Relaxed structures from a DFT study of interstitial H near the interface of orthorhombic Hf0.5Zr0.5O2(100) on amorphous SiO2

They can include metastable forms and reference structures, such as a clean host or a free molecule. Learned potentials proposed many of the starting structures, and made any amorphous part.

A periodic cell (HHf25O174Si37Zr25, net moment 1 μB), relaxed in r2SCAN:
262
Lattice="11.3069 0 0 0.0483 11.343 0 0 0 25.8547" pbc="T T T"
O 2.823 5.974 0.046
O 9.678 7.98 0.043
O 11.19 10.233 0.052
O 6.752 1.016 0.202
O 0.366 6.794 0.242
O 4.698 7.729 0.229
O 9.315 1.874 0.262
O 7.163 8.764 0.266
O 2.45 10.842 0.339
O 4.843 4.108 0.377
Zr 9.11 4.111 0.909
Zr 2.418 1.856 0.979
Hf 1.071 4.987 0.965
Zr 4.591 5.848 1.238
Zr 11.294 8.565 1.227
Zr 6.877 10.633 1.325
Hf 10.475 0.628 1.444
Hf 5.899 2.786 1.363
Hf 8.197 7.349 1.445
Hf 3.637 9.509 1.36
O 8.837 10.768 1.724
O 4.248 1.577 1.795
O 10.943 3.644 1.792
O 6.536 6.211 1.772
O 1.939 8.434 1.762
O 7.678 3.325 2.422
O 0.965 1.089 2.468
O 2.034 3.421 2.454
O 8.986 5.539 2.481
O 5.32 10.139 2.486
O 3.145 5.613 2.588
O 9.882 7.951 2.595
O 4.178 7.949 2.75
O 11.057 10.246 2.692
O 6.494 1.042 2.768
O 0.663 6.189 2.881
O 7.46 8.855 2.906
O 5.249 4.057 2.966
O 3.023 10.723 3.028
O 9.796 1.629 3.114
Zr 0.257 2.88 3.623
Zr 7.087 5.184 3.606
Zr 2.409 7.34 3.623
Zr 4.661 0.572 3.689
Zr 9.274 9.742 3.723
Hf 7.955 1.869 4.026
Hf 3.439 4.11 3.996
Hf 10.253 6.337 4.008
Hf 5.689 8.589 4.028
Hf 1.248 10.919 4.006
O 3.492 2.021 4.454
O 10.346 4.26 4.507
O 5.798 6.557 4.506
O 1.249 8.82 4.463
O 8.107 11.148 4.547
O 0.512 1.314 5.04
O 7.303 3.595 5.087
O 2.762 5.84 5.089
O 9.563 8.138 5.07
O 5.077 10.365 5.065
O 1.685 3.585 5.237
O 8.515 5.845 5.25
O 6.163 1.33 5.327
O 3.941 8.116 5.307
O 10.743 10.414 5.277
O 4.671 4.268 5.718
O 0.203 6.556 5.682
O 6.989 8.842 5.691
O 2.492 11.111 5.712
O 9.176 2.041 5.765
Zr 2.318 1.84 6.298
Zr 9.109 4.103 6.31
Zr 4.588 6.365 6.287
Zr 0.082 8.65 6.271
Zr 6.868 10.931 6.308
Hf 10.374 0.66 6.623
Hf 1.363 5.163 6.648
Hf 8.142 7.442 6.606
Hf 3.664 9.708 6.633
Hf 5.871 2.927 6.664
O 6.445 6.252 7.121
O 1.927 8.593 7.132
O 4.152 1.761 7.188
O 10.964 4.003 7.169
O 8.694 10.857 7.184
O 0.836 1.153 7.602
O 7.636 3.463 7.746
O 3.137 5.686 7.691
O 9.909 7.976 7.651
O 5.425 10.259 7.681
O 11.043 10.242 7.836
O 2.005 3.416 7.946
O 8.791 5.717 7.866
O 4.282 8.013 7.893
O 6.549 1.186 7.977
O 0.752 6.294 8.338
O 7.527 8.582 8.345
O 9.776 1.78 8.433
O 5.242 3.988 8.425
O 3.075 10.849 8.388
Zr 6.951 5.255 8.931
Zr 2.51 7.457 8.888
Zr 9.229 9.763 8.901
Zr 4.763 0.673 8.973
Zr 0.188 2.916 8.962
Hf 1.226 10.85 9.149
Hf 10.22 6.453 9.196
Hf 5.709 8.736 9.306
Hf 7.943 1.962 9.363
Hf 3.429 4.073 9.357
O 5.699 6.641 9.699
O 1.212 8.792 9.658
O 10.316 4.386 9.835
O 3.543 2.001 10.001
O 8.296 11.306 9.985
O 0.65 1.241 10.109
O 2.731 5.856 10.269
O 9.615 8.186 10.252
O 5.16 10.495 10.275
O 7.305 3.734 10.431
O 8.418 6.011 10.423
O 10.723 10.413 10.377
O 6.196 1.487 10.637
O 1.607 3.574 10.643
O 3.898 8.24 10.569
O 11.324 6.579 11.032
O 7.03 8.98 10.963
O 4.666 4.33 11.061
O 2.259 10.856 11.134
O 9.17 2.236 11.158
Zr 2.189 1.574 11.524
Zr 9.047 4.312 11.513
Zr 4.46 6.439 11.468
Zr 0.153 8.702 11.464
Hf 9.995 0.438 11.681
Zr 6.753 10.991 11.697
Hf 1.236 5.291 11.869
Hf 8.249 7.593 11.857
Hf 5.906 3.073 12.116
O 6.396 6.415 12.172
O 1.846 8.259 12.311
Hf 3.369 9.544 12.324
O 10.869 4.016 12.536
O 0.278 1.501 12.606
O 8.476 11.137 12.619
O 3.012 5.827 12.854
O 9.906 8.215 12.903
O 3.477 0.986 12.98
O 8.786 5.839 13.02
O 10.99 10.365 12.968
O 5.191 10.403 13.114
O 6.09 1.294 13.15
O 7.447 3.838 13.241
O 4.623 7.776 13.207
O 1.892 3.288 13.29
Si 0.279 2.883 13.421
O 4.53 3.432 13.586
Si 6.116 7.277 13.59
O 7.305 8.322 13.557
Si 4.805 0.519 13.8
O 0.8 5.874 13.797
Si 10.353 9.31 14.038
Si 7.808 5.179 14.159
O 2.722 9.885 14.198
Si 2.281 6.136 14.343
Si 3.163 3.519 14.4
O 6.491 6.055 14.635
O 0.322 8.74 14.838
O 11.015 2.652 14.866
O 2.889 4.894 15.197
O 2.552 7.453 15.212
Si 1.895 8.94 15.194
O 9.222 9.624 15.154
O 4.769 0.676 15.427
O 2.86 2.353 15.489
O 8.683 4.969 15.498
O 0.353 0.248 15.991
Si 11.051 1.723 16.187
Si 4.102 1.833 16.379
O 9.528 7.341 16.429
O 5.061 3.152 16.544
O 9.502 1.539 16.607
Si 9.226 8.929 16.632
Si 9.419 5.756 16.717
O 1.809 9.533 16.723
O 10.814 4.986 17.022
Si 0.559 10.458 17.168
O 0.551 2.587 17.289
O 7.504 3.066 17.332
O 7.799 9.121 17.432
O 10.465 9.643 17.423
Si 6.044 3.581 17.753
O 3.674 1.403 17.889
Si 8.703 2.152 17.866
Si 11.103 3.78 18.079
O 6.108 5.162 18.131
O 8.659 5.573 18.118
O 0.873 11.274 18.535
O 8.074 0.932 18.703
O 9.756 3.08 18.693
Si 7.082 8.892 18.897
Si 7.35 5.795 19
O 5.563 2.761 19.062
O 5.464 9.036 19.174
O 0.734 4.296 19.261
O 7.319 7.362 19.321
Si 4.259 1.852 19.353
O 1.323 6.88 19.657
O 7.783 9.938 19.911
Si 8.436 0.042 19.996
Si 0.306 10.908 20.004
O 4.715 0.53 20.139
O 10.06 11.215 20.107
O 0.538 9.33 20.155
Si 1.152 5.406 20.318
O 3.305 2.657 20.405
O 7.472 5.008 20.398
O 3.089 8.729 20.436
Si 1.568 8.191 20.579
Si 4.703 8.783 20.605
O 2.572 5.062 20.984
O 0.972 0.411 21.162
O 5.064 4.399 21.239
O 7.962 0.851 21.286
O 5.191 7.428 21.349
Si 3.563 3.894 21.458
O 0.052 5.514 21.515
Si 4.689 0.149 21.717
Si 6.593 4.602 21.688
O 5.091 9.926 21.691
O 1.133 7.821 22.115
O 7.204 3.235 22.264
O 3.253 0.363 22.369
Si 7.222 1.64 22.449
Si 1.687 0.619 22.579
O 5.723 1.05 22.565
O 6.585 5.787 22.801
Si 0.397 6.491 22.762
Si 5.473 6.965 22.878
O 3.388 3.604 23.045
O 1.387 2.091 23.176
O 4.113 6.424 23.564
O 1.567 5.864 23.683
O 10.402 6.756 23.663
O 1.242 10.863 23.689
O 8.07 1.371 23.8
O 6.011 8.199 23.794
H 2.118 8.696 23.79
Si 2.503 2.813 24.157
Si 2.768 6.653 24.44
O 2.446 8.264 24.59
O 3.302 1.693 24.985
Si 7.913 1.868 25.306
Si 10.172 6.453 25.267
Si 5.75 8.677 25.306
Si 1.127 11.074 25.284
O 1.868 3.556 25.508
O 10.685 4.809 25.526
O 7.402 3.371 25.642
O 5.16 10.133 25.732
O 0.603 1.203 25.789
O 8.62 5.898 25.767

A periodic cell (HHf25O174Si37Zr25, charge -1), relaxed in r2SCAN:
262
Lattice="11.3069 0 0 0.0483 11.343 0 0 0 25.8547" pbc="T T T"
O 11.054 10.374 0.003
O 2.842 6.08 0.085
O 4.867 7.795 0.076
O 6.66 1.165 0.212
O 5.121 10.2 0.182
O 9.251 1.939 0.295
O 0.324 6.84 0.284
O 7.227 8.987 0.299
O 2.324 10.918 0.292
O 4.845 4.223 0.421
Hf 3.453 9.238 0.816
Hf 1.085 5.032 0.93
Zr 2.405 1.871 0.963
Zr 9.097 4.179 0.953
Zr 11.237 8.688 1.14
Zr 4.636 5.999 1.205
Hf 8.183 7.489 1.345
Zr 6.749 10.779 1.343
Hf 5.881 2.879 1.389
Hf 10.414 0.68 1.455
O 4.217 1.688 1.813
O 10.911 3.747 1.82
O 6.573 6.259 1.808
O 1.799 8.479 1.842
O 8.766 10.806 1.788
O 7.687 3.422 2.431
O 2.024 3.487 2.437
O 0.91 1.163 2.454
O 9.901 7.994 2.512
O 3.235 5.691 2.616
O 8.879 5.686 2.579
O 4.173 8.071 2.578
O 11.029 10.298 2.676
O 6.449 1.213 2.777
O 5.514 10.258 2.758
O 0.697 6.163 2.923
O 7.505 8.617 3.027
O 9.764 1.703 3.124
O 5.285 4.078 3.056
O 3.014 10.86 3.073
Zr 0.252 2.93 3.617
Zr 7.045 5.201 3.635
Zr 2.445 7.429 3.565
Zr 4.602 0.607 3.683
Zr 9.232 9.759 3.705
Hf 7.929 1.9 4.029
Hf 3.415 4.17 3.997
Hf 10.293 6.37 3.982
Hf 5.638 8.678 4.019
Hf 1.255 10.952 3.973
O 3.464 2.093 4.505
O 10.302 4.306 4.51
O 5.779 6.581 4.465
O 1.235 8.854 4.485
O 8.058 11.171 4.537
O 0.488 1.355 5.029
O 9.565 8.151 5.046
O 7.275 3.64 5.07
O 2.736 5.896 5.095
O 1.644 3.642 5.234
O 8.45 5.903 5.219
O 3.918 8.159 5.249
O 5.002 10.438 5.176
O 10.685 10.447 5.268
O 6.162 1.375 5.362
O 4.644 4.322 5.741
O 0.156 6.579 5.719
O 6.945 8.887 5.707
O 9.145 2.085 5.784
O 2.414 11.142 5.76
Zr 0.061 8.693 6.248
Zr 2.287 1.877 6.289
Zr 9.088 4.155 6.294
Zr 4.55 6.412 6.273
Zr 6.824 10.971 6.317
Hf 10.349 0.689 6.601
Hf 1.342 5.205 6.643
Hf 8.114 7.486 6.588
Hf 3.629 9.755 6.645
Hf 5.828 2.958 6.671
O 6.411 6.291 7.11
O 1.903 8.599 7.135
O 4.119 1.792 7.215
O 10.932 4.035 7.17
O 8.662 10.895 7.193
O 0.793 1.195 7.605
O 9.878 8.015 7.645
O 7.601 3.499 7.732
O 3.119 5.72 7.694
O 5.402 10.289 7.73
O 8.764 5.752 7.849
O 11.021 10.272 7.825
O 4.261 8.042 7.874
O 6.514 1.22 8
O 1.978 3.45 7.95
O 9.745 1.809 8.445
O 5.213 4.017 8.443
O 0.73 6.313 8.357
O 7.501 8.605 8.354
O 3.046 10.876 8.406
Zr 6.92 5.287 8.916
Zr 2.483 7.485 8.882
Zr 9.203 9.792 8.887
Zr 4.734 0.698 8.989
Zr 0.158 2.943 8.952
Hf 1.189 10.882 9.142
Hf 10.192 6.485 9.185
Hf 5.68 8.767 9.309
Hf 7.917 1.989 9.356
Hf 3.397 4.099 9.361
O 5.664 6.666 9.697
O 1.181 8.818 9.653
O 10.282 4.413 9.832
O 3.515 2.029 10.024
O 8.269 11.331 10.002
O 0.63 1.271 10.107
O 9.588 8.213 10.25
O 2.703 5.879 10.274
O 5.117 10.519 10.303
O 7.276 3.758 10.419
O 8.386 6.037 10.412
O 10.693 10.442 10.371
O 6.169 1.508 10.65
O 3.868 8.264 10.569
O 1.576 3.601 10.655
O 11.291 6.601 11.031
O 7 9.002 10.968
O 4.636 4.353 11.072
O 2.21 10.871 11.14
O 9.136 2.258 11.166
Zr 2.151 1.594 11.528
Zr 9.018 4.332 11.5
Zr 4.43 6.459 11.47
Zr 0.125 8.727 11.454
Hf 9.947 0.454 11.681
Zr 6.72 11.009 11.703
Hf 8.221 7.609 11.848
Hf 1.202 5.316 11.871
Hf 5.872 3.084 12.11
O 6.371 6.423 12.169
O 1.816 8.272 12.307
Hf 3.33 9.568 12.319
O 10.839 4.036 12.538
O 0.236 1.516 12.601
O 8.44 11.159 12.638
O 2.98 5.842 12.86
O 9.885 8.213 12.894
O 3.433 0.972 12.984
O 8.758 5.848 13.014
O 10.948 10.371 12.967
O 5.162 10.398 13.113
O 6.041 1.302 13.16
O 7.415 3.843 13.228
O 4.599 7.776 13.217
O 1.856 3.287 13.311
Si 0.237 2.895 13.421
O 4.496 3.438 13.586
Si 6.096 7.28 13.589
O 7.281 8.328 13.554
Si 4.764 0.508 13.8
O 0.773 5.884 13.809
Si 10.325 9.304 14.033
Si 7.787 5.175 14.15
O 2.694 9.886 14.206
Si 3.136 3.525 14.408
Si 2.255 6.147 14.352
O 6.48 6.06 14.636
O 0.294 8.744 14.839
O 10.948 2.645 14.856
O 9.181 9.578 15.146
O 2.867 4.903 15.202
O 2.518 7.462 15.23
Si 1.864 8.952 15.211
O 4.711 0.62 15.429
O 2.857 2.361 15.502
O 8.667 4.918 15.478
O 0.335 0.232 15.929
Si 11.054 1.712 16.172
Si 4.071 1.78 16.391
O 9.471 7.285 16.454
O 5.109 3.029 16.582
Si 9.18 8.881 16.623
O 9.535 1.48 16.664
Si 9.415 5.688 16.704
O 1.759 9.556 16.739
O 10.836 4.96 16.994
Si 0.482 10.471 17.144
O 0.59 2.593 17.235
O 7.752 9.091 17.413
O 10.423 9.601 17.4
O 7.529 2.837 17.5
Si 6.066 3.391 17.834
O 3.587 1.346 17.883
Si 8.813 2.028 17.997
Si 11.15 3.766 18.066
O 8.672 5.389 18.089
O 6.13 4.973 18.19
O 0.599 0.047 18.476
O 9.85 3.035 18.733
O 8.397 0.781 18.915
Si 7.096 8.766 18.892
Si 7.387 5.653 18.995
O 5.538 2.539 19.099
O 7.397 7.229 19.197
O 0.757 4.294 19.257
O 5.503 8.845 19.272
Si 4.172 1.721 19.371
O 1.266 6.864 19.654
O 7.817 9.76 19.928
O 1.237 9.51 19.988
Si 0.438 10.892 20.003
O 4.537 0.354 20.125
Si 8.664 11.105 20.146
Si 1.172 5.391 20.333
O 10.194 10.674 20.325
O 3.261 2.579 20.42
O 7.531 4.965 20.436
Si 1.711 8.118 20.59
O 3.315 8.142 20.652
Si 4.874 8.516 20.761
O 2.626 5.046 20.921
O 0.962 0.582 21.092
O 5.086 4.285 21.073
Si 3.584 3.86 21.409
O 8.126 0.491 21.478
O 5.651 7.33 21.539
Si 6.596 4.386 21.617
O 0.157 5.48 21.599
Si 4.614 0.002 21.711
O 5.038 9.793 21.733
O 7.234 2.957 21.955
O 0.93 7.948 22.006
O 3.204 0.283 22.403
Si 7.244 1.429 22.417
Si 1.658 0.7 22.542
O 5.726 0.89 22.474
Si 0.413 6.595 22.764
O 6.51 5.322 22.92
O 3.47 3.659 23.023
O 1.456 2.195 23.125
Si 5.709 6.731 23.069
O 4.163 6.624 23.588
O 10.39 6.747 23.65
O 1.063 11.021 23.631
O 1.646 6.19 23.715
O 8.002 1.397 23.842
H 5.867 9.749 23.961
Si 2.561 2.884 24.138
O 6.563 7.566 24.127
Si 2.854 6.923 24.529
O 3.319 1.745 24.978
O 2.594 8.473 24.953
Si 5.947 8.811 25.09
Si 1.008 11.195 25.226
Si 7.859 1.965 25.319
Si 10.183 6.479 25.254
O 1.908 3.632 25.477
O 10.697 4.832 25.51
O 7.407 3.485 25.644
O 0.536 1.323 25.784
O 8.654 5.938 25.825
O 9.66 8.039 25.793

A periodic cell (HHf25O174Si37Zr25, charge -1), relaxed in r2SCAN:
262
Lattice="11.3069 0 0 0.0483 11.343 0 0 0 25.8547" pbc="T T T"
O 6.701 1.113 0.154
O 2.718 6.162 0.225
O 4.618 7.888 0.2
O 9.277 1.917 0.274
O 7.109 8.809 0.309
O 0.159 6.691 0.377
O 2.398 11.023 0.393
O 4.763 4.105 0.476
Hf 1.058 4.95 0.829
Zr 2.443 1.889 0.923
Zr 9.096 4.131 0.912
Zr 0.162 8.621 0.968
Zr 4.554 5.938 1.14
Hf 3.428 9.425 1.242
Zr 6.807 10.734 1.247
Hf 10.463 0.643 1.415
Hf 5.895 2.802 1.373
Hf 8.256 7.439 1.379
O 8.773 10.769 1.703
O 4.257 1.575 1.763
O 10.902 3.719 1.8
O 6.513 6.246 1.806
O 1.78 8.632 2.192
O 0.955 1.135 2.432
O 7.711 3.337 2.403
O 2.048 3.478 2.387
O 5.341 10.107 2.427
O 10.003 7.941 2.49
O 8.865 5.651 2.555
O 11.04 10.284 2.636
O 6.5 1.048 2.732
O 3.395 5.625 2.722
O 4.126 7.983 2.701
O 0.778 6.103 2.965
O 7.524 8.651 2.988
O 3.037 10.775 3.01
O 9.798 1.647 3.098
O 5.348 3.889 3.103
Zr 4.645 0.546 3.634
Zr 0.287 2.887 3.585
Zr 7.034 5.134 3.608
Zr 2.42 7.315 3.666
Zr 9.309 9.696 3.653
Hf 7.97 1.833 4.001
Hf 3.466 4.087 4.017
Hf 10.327 6.335 3.951
Hf 5.668 8.588 3.955
Hf 1.254 10.878 3.955
O 3.491 1.996 4.443
O 10.334 4.256 4.483
O 5.831 6.535 4.477
O 8.112 11.106 4.503
O 1.306 8.834 4.616
O 0.52 1.291 5
O 9.596 8.109 5.031
O 5.073 10.343 5.022
O 7.321 3.58 5.057
O 1.684 3.567 5.216
O 2.768 5.808 5.163
O 8.481 5.855 5.195
O 6.185 1.307 5.318
O 3.969 8.082 5.295
O 10.724 10.398 5.25
O 4.696 4.261 5.736
O 0.192 6.532 5.702
O 6.969 8.819 5.68
O 2.494 11.104 5.705
O 9.176 2.03 5.753
Zr 2.315 1.81 6.267
Zr 9.12 4.113 6.262
Zr 4.588 6.352 6.3
Zr 0.086 8.647 6.269
Zr 6.874 10.891 6.263
Hf 10.377 0.643 6.583
Hf 8.146 7.433 6.565
Hf 3.654 9.692 6.606
Hf 5.884 2.892 6.654
Hf 1.369 5.146 6.652
O 6.452 6.247 7.111
O 4.154 1.754 7.175
O 10.961 3.976 7.151
O 1.937 8.582 7.173
O 8.693 10.843 7.164
O 0.828 1.141 7.581
O 9.89 7.968 7.647
O 5.411 10.251 7.647
O 7.644 3.451 7.722
O 3.155 5.667 7.721
O 8.8 5.702 7.833
O 11.045 10.229 7.824
O 2.005 3.402 7.938
O 4.289 7.994 7.885
O 6.55 1.173 7.971
O 0.756 6.28 8.344
O 7.522 8.582 8.331
O 9.776 1.754 8.428
O 5.254 3.966 8.427
O 3.073 10.841 8.378
Zr 4.759 0.662 8.947
Zr 0.183 2.896 8.939
Zr 6.956 5.239 8.907
Zr 2.512 7.452 8.891
Zr 9.225 9.757 8.881
Hf 1.226 10.834 9.137
Hf 10.215 6.447 9.177
Hf 7.944 1.95 9.342
Hf 3.43 4.064 9.343
Hf 5.713 8.724 9.283
O 5.702 6.625 9.691
O 1.207 8.783 9.671
O 10.313 4.374 9.816
O 3.544 1.988 9.989
O 8.289 11.294 9.977
O 0.659 1.226 10.097
O 9.609 8.18 10.245
O 5.172 10.484 10.244
O 2.73 5.843 10.275
O 7.31 3.725 10.42
O 8.417 6.001 10.402
O 10.72 10.406 10.373
O 6.196 1.482 10.627
O 1.607 3.564 10.632
O 3.896 8.229 10.569
O 11.312 6.567 11.026
O 7.021 8.965 10.956
O 9.172 2.226 11.15
O 4.664 4.316 11.059
O 2.268 10.846 11.135
Zr 2.193 1.569 11.508
Zr 9.057 4.301 11.494
Zr 4.464 6.424 11.459
Zr 0.136 8.692 11.463
Hf 9.991 0.429 11.677
Zr 6.748 10.984 11.674
Hf 8.242 7.579 11.84
Hf 1.239 5.286 11.854
Hf 5.918 3.068 12.104
O 6.397 6.391 12.168
O 1.829 8.247 12.315
Hf 3.356 9.524 12.323
O 10.877 4.006 12.518
O 0.279 1.493 12.606
O 8.466 11.13 12.608
O 3.009 5.828 12.849
O 9.888 8.204 12.899
O 3.477 1.002 12.978
O 8.793 5.826 13.004
O 10.963 10.355 12.975
O 6.094 1.287 13.134
O 5.175 10.402 13.095
O 7.462 3.823 13.241
O 4.627 7.757 13.209
O 1.907 3.285 13.276
Si 0.293 2.882 13.409
O 7.302 8.306 13.545
O 4.549 3.437 13.589
Si 6.12 7.255 13.585
Si 4.806 0.521 13.783
O 0.796 5.862 13.787
Si 10.32 9.297 14.042
Si 7.829 5.166 14.155
O 2.706 9.876 14.196
Si 2.273 6.134 14.336
Si 3.174 3.519 14.391
O 6.507 6.038 14.633
O 0.295 8.736 14.838
O 11.051 2.689 14.867
O 2.891 4.895 15.187
O 2.526 7.451 15.212
Si 1.869 8.939 15.194
O 9.18 9.588 15.158
O 4.786 0.681 15.41
O 2.878 2.358 15.489
O 8.71 4.974 15.494
O 0.359 0.271 15.95
Si 11.079 1.752 16.182
Si 4.122 1.831 16.374
O 9.532 7.336 16.465
O 9.525 1.556 16.582
O 5.068 3.156 16.567
Si 9.429 5.747 16.735
Si 9.194 8.919 16.654
O 1.776 9.546 16.717
O 10.825 4.986 17.057
Si 0.529 10.489 17.142
O 0.565 2.609 17.3
O 7.522 3.048 17.315
O 10.431 9.681 17.401
O 7.774 9.071 17.483
Si 6.069 3.55 17.777
O 3.706 1.359 17.873
Si 8.718 2.132 17.852
Si 11.105 3.778 18.121
O 8.66 5.541 18.126
O 6.131 5.117 18.213
O 0.762 0.02 18.479
O 8.106 0.889 18.667
O 9.757 3.053 18.701
Si 7.067 8.838 18.969
O 5.624 2.667 19.054
Si 7.389 5.757 19.062
Si 4.301 1.782 19.341
O 0.677 4.283 19.348
O 5.455 8.884 19.294
O 7.383 7.323 19.4
O 1.27 6.854 19.687
O 7.744 9.942 19.934
Si 8.439 0.027 19.99
O 0.583 9.349 19.965
Si 0.308 10.922 19.954
O 4.743 0.455 20.126
O 10.055 11.167 20.126
O 3.351 2.62 20.365
Si 1.184 5.391 20.382
O 7.552 4.987 20.464
O 3.057 8.686 20.459
Si 1.515 8.202 20.56
Si 4.654 8.668 20.726
O 2.674 5.061 20.874
O 0.994 0.402 21.112
O 5.132 4.362 21.158
O 7.988 0.883 21.256
Si 3.627 3.883 21.383
O 5.011 7.319 21.548
Si 4.706 0.088 21.712
Si 6.617 4.59 21.724
O 0.236 5.462 21.694
O 5.085 9.865 21.735
O 0.929 7.95 22.047
O 3.271 0.372 22.33
O 7.199 3.212 22.303
Si 7.234 1.618 22.445
Si 1.708 0.644 22.527
O 5.754 0.988 22.548
Si 0.433 6.613 22.836
O 6.551 5.732 22.863
O 3.443 3.63 22.97
O 1.43 2.14 23.077
Si 5.39 6.862 23.08
O 10.348 6.749 23.643
H 3.143 8.281 23.666
O 1.237 10.949 23.664
O 8.087 1.36 23.799
O 6.061 8.163 23.828
O 1.597 6.294 23.884
O 4.224 6.297 24.04
Si 2.539 2.854 24.068
Si 2.785 7.193 24.644
O 3.315 1.739 24.924
Si 10.097 6.438 25.228
Si 1.11 11.176 25.243
Si 7.901 1.931 25.278
Si 5.737 8.776 25.27
O 1.889 3.626 25.385
O 10.608 4.751 25.414
O 7.399 3.437 25.61
O 2.033 8.516 25.616
O 5.182 10.249 25.621
O 0.578 1.311 25.754
O 8.583 5.916 25.806
O 9.639 8.031 25.787
O 11.122 10.373 25.833
